Relaxed crystal structures

KSb (P21/c), relaxed in PBE:
{"group": "P2_1/c", "cell": {"a": 7.291, "b": 7.085, "c": 13.571, "beta": 114.98}, "sites": [["K", "4e", 0.2195, 0.1006, 0.33], ["K", "4e", 0.2435, 0.6668, 0.5345], ["Sb", "4e", 0.3221, 0.1671, 0.6234], ["Sb", "4e", 0.322, 0.5993, 0.2864]]}

LiP (P21/c), relaxed in PBE:
{"group": "P2_1/c", "cell": {"a": 5.594, "b": 4.962, "c": 10.249, "beta": 118.16}, "sites": [["Li", "4e", 0.2172, 0.1111, 0.3291], ["Li", "4e", 0.226, 0.6591, 0.5314], ["P", "4e", 0.3033, 0.1569, 0.6111], ["P", "4e", 0.3156, 0.6033, 0.2929]]}

LiYO2 (P21/c), relaxed in PBE:
{"group": "P2_1/c", "cell": {"a": 6.257, "b": 6.124, "c": 6.358, "beta": 119.98}, "sites": [["Li", "4e", 0.7025, 0.6598, 0.4251], ["Y", "4e", 0.2301, 0.6319, 0.9741], ["O", "4e", -0.0154, 0.6772, 0.1448], ["O", "4e", 0.45, 0.6065, 0.7633]]}

CaYON (P21/c), relaxed in PBE:
{"group": "P2_1/c", "cell": {"a": 6.025, "b": 6.882, "c": 6.021, "beta": 110.26}, "sites": [["Ca", "4e", 0.7493, 0.6249, 0.4967], ["Y", "4e", 0.2329, 0.6257, 0.9895], ["N", "4e", 0.0105, 0.6248, 0.2369], ["O", "4e", 0.4886, 0.625, 0.7592]]}

BaLaON (P21/c), relaxed in PBE:
{"group": "P2_1/c", "cell": {"a": 7.148, "b": 7.641, "c": 7.003, "beta": 102.78}, "sites": [["Ba", "4e", 0.6299, 0.661, 0.3766], ["La", "4e", 0.1161, 0.6682, 0.8801], ["N", "4e", -0.0971, 0.6553, 0.1279], ["O", "4e", 0.3466, 0.6794, 0.6312]]}

BaNdON (P21/c), relaxed in PBE:
{"group": "P2_1/c", "cell": {"a": 7.112, "b": 7.569, "c": 6.843, "beta": 102.83}, "sites": [["Ba", "4e", 0.6319, 0.6573, 0.3774], ["Nd", "4e", 0.1142, 0.6683, 0.8825], ["N", "4e", -0.0983, 0.6532, 0.1327], ["O", "4e", 0.3401, 0.6835, 0.637]]}

BaLaON (P21/c), relaxed in PBE:
{"group": "P2_1/c", "cell": {"a": 6.754, "b": 7.634, "c": 6.633, "beta": 109.18}, "sites": [["Ba", "4e", 0.4924, 0.6219, 0.7458], ["La", "4e", 0.0008, 0.6308, 0.2374], ["N", "4e", 0.2057, 0.6349, 0.9857], ["O", "4e", 0.775, 0.6318, 0.51]]}

SrLaON (P21/c), relaxed in PBE:
{"group": "P2_1/c", "cell": {"a": 6.455, "b": 7.465, "c": 6.48, "beta": 109.72}, "sites": [["Sr", "4e", 0.4983, 0.6249, 0.7517], ["La", "4e", 0.0059, 0.625, 0.2432], ["N", "4e", 0.2214, 0.6238, 0.9933], ["O", "4e", 0.7598, 0.6252, 0.5079]]}

CaLaON (P21/c), relaxed in PBE:
{"group": "P2_1/c", "cell": {"a": 6.205, "b": 7.289, "c": 6.314, "beta": 109.94}, "sites": [["Ca", "4e", 0.4997, 0.6261, 0.7564], ["La", "4e", 0.0084, 0.624, 0.2478], ["N", "4e", 0.2373, 0.6234, 0.9993], ["O", "4e", 0.7468, 0.6267, 0.5048]]}

SrNdON (P21/c), relaxed in PBE:
{"group": "P2_1/c", "cell": {"a": 6.414, "b": 7.327, "c": 6.371, "beta": 109.56}, "sites": [["Sr", "4e", 0.4972, 0.6243, 0.751], ["Nd", "4e", 0.0064, 0.6258, 0.2411], ["N", "4e", 0.2238, 0.6245, 0.9941], ["O", "4e", 0.7668, 0.625, 0.5107]]}
